Relaxed structures from a DFT study of SiClCH2CHCH2 adsorbed on Si-terminated CoSi2(111)

They can include metastable forms and reference structures, such as a clean host or a free molecule. Learned potentials proposed many of the starting structures, and made any amorphous part.

A slab (C3ClCo36H5Si73), relaxed in rev-vdW-DF2 with the first 54 atoms held:
118
Lattice="11.3475 0 0 -5.6737 9.8272 0 0 0 27.5" pbc="T T F"
Si 0 2.184 6
Si 3.783 2.184 6
Si 7.565 2.184 6
Si -1.891 5.46 6
Si 1.891 5.46 6
Si 5.674 5.46 6
Si -3.782 8.735 6
Si 0 8.735 6
Si 3.783 8.735 6
Co 1.891 1.092 6.772
Co 5.674 1.092 6.772
Co 9.456 1.092 6.772
Co 0 4.368 6.772
Co 3.783 4.368 6.772
Co 7.565 4.368 6.772
Co -1.891 7.643 6.772
Co 1.891 7.643 6.772
Co 5.674 7.643 6.772
Si 0 0 7.544
Si 3.783 0 7.544
Si 7.565 0 7.544
Si -1.891 3.276 7.544
Si 1.891 3.276 7.544
Si 5.674 3.276 7.544
Si -3.783 6.552 7.544
Si 0 6.552 7.544
Si 3.783 6.552 7.544
Si 1.891 1.092 9.088
Si 5.674 1.092 9.088
Si 9.456 1.092 9.088
Si 0 4.368 9.088
Si 3.783 4.368 9.088
Si 7.565 4.368 9.088
Si -1.891 7.643 9.088
Si 1.891 7.643 9.088
Si 5.674 7.643 9.088
Co 0 0 9.861
Co 3.783 0 9.861
Co 7.565 0 9.861
Co -1.891 3.276 9.861
Co 1.891 3.276 9.861
Co 5.674 3.276 9.861
Co -3.783 6.552 9.861
Co 0 6.552 9.861
Co 3.783 6.552 9.861
Si 0 2.184 10.633
Si 3.783 2.184 10.633
Si 7.565 2.184 10.633
Si -1.891 5.46 10.633
Si 1.891 5.46 10.633
Si 5.674 5.46 10.633
Si -3.782 8.735 10.633
Si 0 8.735 10.633
Si 3.783 8.735 10.633
Si -1.856 3.261 12.192
Si 1.926 3.258 12.185
Si 5.687 3.255 12.178
Si -3.769 6.534 12.193
Si 0.029 6.528 12.189
Si 3.811 6.531 12.188
Si -5.642 9.818 12.191
Si -1.872 9.822 12.193
Si 1.913 9.813 12.187
Co 7.594 2.174 12.932
Co -1.87 5.45 12.931
Co 1.921 5.441 12.94
Co -3.762 8.723 12.938
Co 0.018 8.715 12.925
Co 3.804 8.725 12.927
Co 0.039 2.174 12.96
Co 3.8 2.172 12.98
Co 5.69 5.434 12.953
Si 5.694 1.081 13.687
Si 9.483 1.085 13.701
Si 0.022 4.36 13.699
Si 3.796 4.353 13.747
Si 7.585 4.356 13.702
Si -1.874 7.635 13.711
Si 1.91 7.63 13.7
Si 5.688 7.625 13.704
Si 1.913 1.077 13.755
Si 7.595 2.163 15.233
Si -1.876 5.462 15.241
Si 1.901 5.469 15.246
Si -3.771 8.7 15.238
Si 0.037 8.713 15.224
Si 3.786 8.732 15.223
Si 0.056 2.156 15.28
Si 3.788 2.217 15.301
Si 5.668 5.415 15.274
Co 5.689 1.074 15.969
Co 9.473 1.096 16.011
Co 0.02 4.368 15.994
Co 7.576 4.352 15.999
Co 1.907 7.636 16.014
Co 5.686 7.616 16.006
Co -1.875 7.655 16.028
Co 1.905 1.008 16.101
Co 3.743 4.407 16.136
Si 5.618 9.766 16.643
Si -1.882 3.286 16.654
Si -3.764 6.536 16.664
Si -0.001 6.549 16.686
Si 3.783 6.606 16.692
Si -1.851 9.825 16.667
Si 1.896 9.823 16.668
Si 5.775 3.192 16.791
Si 1.84 3.279 16.762
C 2.608 0.911 18.189
Si 4.224 4.157 18.305
C 2.062 2.338 18.469
H 3.625 0.866 18.643
H 2.026 0.126 18.693
H 1.052 2.235 18.899
C 2.97 3.193 19.361
Cl 5.164 5.473 19.64
H 2.377 3.984 19.856
H 3.464 2.611 20.16

A slab (C3ClCo36H5Si73), relaxed in rev-vdW-DF2 with the first 54 atoms held:
118
Lattice="11.3475 0 0 -5.6737 9.8272 0 0 0 27.5" pbc="T T F"
Si 0 2.184 6
Si 3.783 2.184 6
Si 7.565 2.184 6
Si -1.891 5.46 6
Si 1.891 5.46 6
Si 5.674 5.46 6
Si -3.782 8.735 6
Si 0 8.735 6
Si 3.783 8.735 6
Co 1.891 1.092 6.772
Co 5.674 1.092 6.772
Co 9.456 1.092 6.772
Co 0 4.368 6.772
Co 3.783 4.368 6.772
Co 7.565 4.368 6.772
Co -1.891 7.643 6.772
Co 1.891 7.643 6.772
Co 5.674 7.643 6.772
Si 0 0 7.544
Si 3.783 0 7.544
Si 7.565 0 7.544
Si -1.891 3.276 7.544
Si 1.891 3.276 7.544
Si 5.674 3.276 7.544
Si -3.783 6.552 7.544
Si 0 6.552 7.544
Si 3.783 6.552 7.544
Si 1.891 1.092 9.088
Si 5.674 1.092 9.088
Si 9.456 1.092 9.088
Si 0 4.368 9.088
Si 3.783 4.368 9.088
Si 7.565 4.368 9.088
Si -1.891 7.643 9.088
Si 1.891 7.643 9.088
Si 5.674 7.643 9.088
Co 0 0 9.861
Co 3.783 0 9.861
Co 7.565 0 9.861
Co -1.891 3.276 9.861
Co 1.891 3.276 9.861
Co 5.674 3.276 9.861
Co -3.783 6.552 9.861
Co 0 6.552 9.861
Co 3.783 6.552 9.861
Si 0 2.184 10.633
Si 3.783 2.184 10.633
Si 7.565 2.184 10.633
Si -1.891 5.46 10.633
Si 1.891 5.46 10.633
Si 5.674 5.46 10.633
Si -3.782 8.735 10.633
Si 0 8.735 10.633
Si 3.783 8.735 10.633
Si -1.878 3.259 12.18
Si 1.911 3.268 12.182
Si 5.691 3.281 12.19
Si -3.769 6.54 12.18
Si 0.016 6.548 12.185
Si 3.801 6.546 12.183
Si -1.888 9.79 12.198
Si 1.924 9.803 12.183
Si 5.682 9.808 12.189
Co 0.021 2.174 12.923
Co 3.797 2.162 12.919
Co 7.579 2.169 12.935
Co -1.879 5.448 12.92
Co 1.905 5.46 12.924
Co 5.689 5.478 12.971
Co -3.8 8.702 12.975
Co 0.026 8.724 12.951
Co 3.815 8.707 12.992
Si 1.902 1.079 13.7
Si 5.686 1.082 13.699
Si 9.47 1.087 13.695
Si 0.01 4.36 13.691
Si 3.79 4.354 13.677
Si 7.579 4.363 13.696
Si -1.875 7.634 13.704
Si 1.904 7.633 13.745
Si 5.676 7.632 13.822
Si 0.009 2.196 15.221
Si 3.787 2.163 15.225
Si 7.571 2.217 15.231
Si -1.855 5.43 15.208
Si 1.862 5.425 15.207
Si 5.691 5.446 15.273
Si -3.803 8.706 15.28
Si 0.048 8.719 15.271
Si 3.785 8.725 15.298
Co 1.902 1.071 16.008
Co 5.681 1.089 16.001
Co 9.45 1.096 15.989
Co 3.773 4.345 15.964
Co 0.014 4.354 16.012
Co 7.575 4.388 16.009
Co -1.883 7.637 16
Co 1.916 7.574 16.136
Co 5.661 7.611 16.378
Si 0.002 0.108 16.639
Si 3.742 6.438 16.62
Si -1.887 3.282 16.679
Si 1.9 3.253 16.682
Si 5.669 3.272 16.654
Si -3.687 6.532 16.682
Si -0.043 6.512 16.679
Si -1.882 9.819 16.66
Si 7.545 0.124 16.771
C 4.937 7.164 18.323
C 6.424 7.323 18.294
Si 2.281 8.186 18.264
H 4.701 6.133 18.649
H -4.516 8.263 18.687
H 6.911 6.465 18.795
C 4.041 8.159 19.042
H 4.46 9.178 19.004
Cl 0.94 7.864 19.834
H 3.93 7.878 20.103

A slab (C3ClCo36H5Si73), relaxed in rev-vdW-DF2 with the first 54 atoms held:
118
Lattice="11.3475 0 0 -5.6737 9.8272 0 0 0 27.5" pbc="T T F"
Si 0 2.184 6
Si 3.783 2.184 6
Si 7.565 2.184 6
Si -1.891 5.46 6
Si 1.891 5.46 6
Si 5.674 5.46 6
Si -3.782 8.735 6
Si 0 8.735 6
Si 3.783 8.735 6
Co 1.891 1.092 6.772
Co 5.674 1.092 6.772
Co 9.456 1.092 6.772
Co 0 4.368 6.772
Co 3.783 4.368 6.772
Co 7.565 4.368 6.772
Co -1.891 7.643 6.772
Co 1.891 7.643 6.772
Co 5.674 7.643 6.772
Si 0 0 7.544
Si 3.783 0 7.544
Si 7.565 0 7.544
Si -1.891 3.276 7.544
Si 1.891 3.276 7.544
Si 5.674 3.276 7.544
Si -3.783 6.552 7.544
Si 0 6.552 7.544
Si 3.783 6.552 7.544
Si 1.891 1.092 9.088
Si 5.674 1.092 9.088
Si 9.456 1.092 9.088
Si 0 4.368 9.088
Si 3.783 4.368 9.088
Si 7.565 4.368 9.088
Si -1.891 7.643 9.088
Si 1.891 7.643 9.088
Si 5.674 7.643 9.088
Co 0 0 9.861
Co 3.783 0 9.861
Co 7.565 0 9.861
Co -1.891 3.276 9.861
Co 1.891 3.276 9.861
Co 5.674 3.276 9.861
Co -3.783 6.552 9.861
Co 0 6.552 9.861
Co 3.783 6.552 9.861
Si 0 2.184 10.633
Si 3.783 2.184 10.633
Si 7.565 2.184 10.633
Si -1.891 5.46 10.633
Si 1.891 5.46 10.633
Si 5.674 5.46 10.633
Si -3.782 8.735 10.633
Si 0 8.735 10.633
Si 3.783 8.735 10.633
Si -1.869 3.261 12.185
Si 1.917 3.27 12.185
Si 5.698 3.269 12.188
Si -3.762 6.541 12.184
Si 0.027 6.544 12.19
Si 3.805 6.546 12.183
Si -5.659 9.803 12.198
Si -1.859 9.796 12.194
Si 1.921 9.802 12.182
Co 0.025 2.176 12.928
Co 3.803 2.163 12.922
Co 7.585 2.168 12.935
Co -1.874 5.45 12.929
Co 1.912 5.457 12.941
Co -3.761 8.715 12.942
Co 5.693 5.46 12.952
Co 0.033 8.717 12.963
Co 3.8 8.714 12.981
Si 1.907 1.078 13.698
Si 5.691 1.079 13.698
Si 9.473 1.078 13.699
Si 0.016 4.362 13.702
Si 3.8 4.357 13.675
Si 7.578 4.361 13.691
Si -1.868 7.632 13.722
Si 1.916 7.628 13.763
Si 5.689 7.641 13.756
Si 0.012 2.185 15.23
Si 3.797 2.154 15.228
Si 7.574 2.2 15.232
Si -1.857 5.429 15.221
Si 1.893 5.434 15.245
Si -3.748 8.722 15.241
Si 5.684 5.463 15.258
Si 0.049 8.702 15.287
Si 3.794 8.689 15.312
Co 1.909 1.074 16.009
Co 5.687 1.074 15.994
Co 9.451 1.088 15.988
Co 3.786 4.333 15.956
Co 0.02 4.351 16.019
Co 7.582 4.372 15.996
Co -1.885 7.619 16.037
Co 5.743 7.663 16.115
Co 1.913 7.558 16.166
Si 0.005 0.069 16.613
Si 5.681 3.263 16.632
Si -1.885 3.27 16.671
Si 1.909 3.253 16.677
Si 3.808 6.443 16.748
Si -3.758 6.526 16.687
Si -0.035 6.505 16.695
Si -1.879 9.815 16.669
Si 7.557 0.117 16.779
C 6.126 7.139 18.214
Si 2.13 8.155 18.304
C 4.624 6.834 18.48
H 6.708 6.309 18.671
H 6.48 8.053 18.712
H 4.362 8.958 18.939
H 4.518 5.929 19.099
C 3.849 7.998 19.124
Cl 0.673 8.004 19.795
H 3.755 7.883 20.215

A slab (C3ClCo36H5Si73), relaxed in rev-vdW-DF2 with the first 54 atoms held:
118
Lattice="11.3475 0 0 -5.6737 9.8272 0 0 0 27.5" pbc="T T F"
Si 0 2.184 6
Si 3.783 2.184 6
Si 7.565 2.184 6
Si -1.891 5.46 6
Si 1.891 5.46 6
Si 5.674 5.46 6
Si -3.782 8.735 6
Si 0 8.735 6
Si 3.783 8.735 6
Co 1.891 1.092 6.772
Co 5.674 1.092 6.772
Co 9.456 1.092 6.772
Co 0 4.368 6.772
Co 3.783 4.368 6.772
Co 7.565 4.368 6.772
Co -1.891 7.643 6.772
Co 1.891 7.643 6.772
Co 5.674 7.643 6.772
Si 0 0 7.544
Si 3.783 0 7.544
Si 7.565 0 7.544
Si -1.891 3.276 7.544
Si 1.891 3.276 7.544
Si 5.674 3.276 7.544
Si -3.783 6.552 7.544
Si 0 6.552 7.544
Si 3.783 6.552 7.544
Si 1.891 1.092 9.088
Si 5.674 1.092 9.088
Si 9.456 1.092 9.088
Si 0 4.368 9.088
Si 3.783 4.368 9.088
Si 7.565 4.368 9.088
Si -1.891 7.643 9.088
Si 1.891 7.643 9.088
Si 5.674 7.643 9.088
Co 0 0 9.861
Co 3.783 0 9.861
Co 7.565 0 9.861
Co -1.891 3.276 9.861
Co 1.891 3.276 9.861
Co 5.674 3.276 9.861
Co -3.783 6.552 9.861
Co 0 6.552 9.861
Co 3.783 6.552 9.861
Si 0 2.184 10.633
Si 3.783 2.184 10.633
Si 7.565 2.184 10.633
Si -1.891 5.46 10.633
Si 1.891 5.46 10.633
Si 5.674 5.46 10.633
Si -3.782 8.735 10.633
Si 0 8.735 10.633
Si 3.783 8.735 10.633
Si -1.876 3.26 12.184
Si 1.909 3.26 12.192
Si 5.709 3.259 12.179
Si -3.758 6.531 12.188
Si 0.024 6.531 12.188
Si 3.823 6.537 12.193
Si -5.65 9.819 12.19
Si -1.86 9.812 12.185
Si 1.924 9.826 12.193
Co 3.802 2.172 12.935
Co -1.873 5.444 12.939
Co 1.921 5.451 12.929
Co -3.757 8.726 12.926
Co 0.032 8.717 12.926
Co 3.811 8.727 12.939
Co 0.007 2.173 12.956
Co 7.591 2.175 12.98
Co 5.704 5.436 12.956
Si 1.901 1.086 13.701
Si 5.692 1.081 13.69
Si 0.018 4.359 13.697
Si 3.8 4.355 13.702
Si 7.591 4.356 13.748
Si -1.872 7.633 13.7
Si 1.913 7.635 13.709
Si 5.697 7.626 13.704
Si 9.47 1.079 13.754
Si 3.787 2.165 15.236
Si -1.866 5.472 15.246
Si 1.913 5.463 15.24
Si -3.75 8.735 15.221
Si -0.001 8.716 15.225
Si 3.809 8.706 15.24
Si -0.018 2.161 15.277
Si 7.594 2.222 15.303
Si 5.714 5.421 15.276
Co 1.907 1.098 16.011
Co 5.69 1.075 15.972
Co 0.015 4.373 15.99
Co 3.806 4.354 16
Co -1.874 7.64 16.014
Co 5.694 7.62 16.005
Co 1.909 7.658 16.025
Co 9.471 1.017 16.102
Co 7.636 4.412 16.136
Si -5.594 9.772 16.641
Si 3.799 -0.001 16.667
Si 7.553 0 16.665
Si 1.905 3.288 16.651
Si 0.023 6.549 16.683
Si 3.788 6.541 16.666
Si -3.755 6.609 16.691
Si 5.599 3.19 16.796
Si -1.81 3.287 16.76
C 8.769 0.924 18.187
Si 7.149 4.165 18.305
C 9.316 2.351 18.466
H 7.75 0.884 18.636
H 9.348 0.139 18.694
H -1.021 2.248 18.897
C 8.409 3.206 19.358
Cl 6.216 5.486 19.64
H 9.002 4.001 19.847
H 7.921 2.626 20.163

A slab (C3ClCo36H5Si73), relaxed in rev-vdW-DF2 with the first 54 atoms held:
118
Lattice="11.3475 0 0 -5.6737 9.8272 0 0 0 27.5" pbc="T T F"
Si 0 2.184 6
Si 3.783 2.184 6
Si 7.565 2.184 6
Si -1.891 5.46 6
Si 1.891 5.46 6
Si 5.674 5.46 6
Si -3.782 8.735 6
Si 0 8.735 6
Si 3.783 8.735 6
Co 1.891 1.092 6.772
Co 5.674 1.092 6.772
Co 9.456 1.092 6.772
Co 0 4.368 6.772
Co 3.783 4.368 6.772
Co 7.565 4.368 6.772
Co -1.891 7.643 6.772
Co 1.891 7.643 6.772
Co 5.674 7.643 6.772
Si 0 0 7.544
Si 3.783 0 7.544
Si 7.565 0 7.544
Si -1.891 3.276 7.544
Si 1.891 3.276 7.544
Si 5.674 3.276 7.544
Si -3.783 6.552 7.544
Si 0 6.552 7.544
Si 3.783 6.552 7.544
Si 1.891 1.092 9.088
Si 5.674 1.092 9.088
Si 9.456 1.092 9.088
Si 0 4.368 9.088
Si 3.783 4.368 9.088
Si 7.565 4.368 9.088
Si -1.891 7.643 9.088
Si 1.891 7.643 9.088
Si 5.674 7.643 9.088
Co 0 0 9.861
Co 3.783 0 9.861
Co 7.565 0 9.861
Co -1.891 3.276 9.861
Co 1.891 3.276 9.861
Co 5.674 3.276 9.861
Co -3.783 6.552 9.861
Co 0 6.552 9.861
Co 3.783 6.552 9.861
Si 0 2.184 10.633
Si 3.783 2.184 10.633
Si 7.565 2.184 10.633
Si -1.891 5.46 10.633
Si 1.891 5.46 10.633
Si 5.674 5.46 10.633
Si -3.782 8.735 10.633
Si 0 8.735 10.633
Si 3.783 8.735 10.633
Si -1.863 3.253 12.189
Si 1.919 3.256 12.188
Si 5.686 3.259 12.193
Si -3.763 6.547 12.193
Si 0.021 6.538 12.187
Si 3.813 6.543 12.19
Si -5.639 9.81 12.185
Si -1.879 9.807 12.179
Si 1.926 9.813 12.192
Co 0.029 2.166 12.94
Co 7.585 2.175 12.931
Co -1.874 5.44 12.925
Co 5.693 5.448 12.939
Co 1.912 5.45 12.927
Co 0.029 8.726 12.932
Co 3.798 2.159 12.953
Co -3.766 8.723 12.98
Co 3.821 8.726 12.96
Si 1.904 1.078 13.747
Si 5.693 1.08 13.702
Si 9.477 1.085 13.698
Si 0.018 4.355 13.699
Si 3.796 4.35 13.704
Si 7.582 4.36 13.711
Si -1.871 7.633 13.687
Si 1.917 7.637 13.701
Si 5.694 7.628 13.756
Si 0.009 2.194 15.246
Si 7.578 2.187 15.241
Si -1.855 5.438 15.224
Si 5.683 5.425 15.238
Si 1.894 5.457 15.222
Si 0.029 8.715 15.233
Si 3.774 2.14 15.274
Si 3.837 8.709 15.279
Si -3.779 8.769 15.301
Co 5.682 1.077 16
Co 9.474 1.093 15.992
Co 3.793 4.34 16.006
Co 0.014 4.361 16.014
Co 7.579 4.38 16.028
Co -1.877 7.627 15.969
Co 1.907 7.648 16.012
Co 1.849 1.131 16.135
Co 5.686 7.561 16.103
Si 3.725 6.491 16.643
Si 7.572 0.012 16.654
Si 1.89 3.33 16.692
Si 5.691 3.261 16.664
Si 9.453 3.274 16.685
Si -3.743 6.549 16.666
Si 0.004 6.548 16.668
Si 11.293 0.005 16.759
Si -1.792 9.744 16.793
C 6.389 7.464 18.19
Si 2.328 0.879 18.306
C 5.837 8.89 18.465
H -3.942 7.427 18.643
H 5.811 6.677 18.694
H 4.825 8.786 18.892
C -4.605 9.746 19.357
Cl 3.256 2.203 19.64
H 0.473 0.714 19.844
H -4.118 9.167 20.162
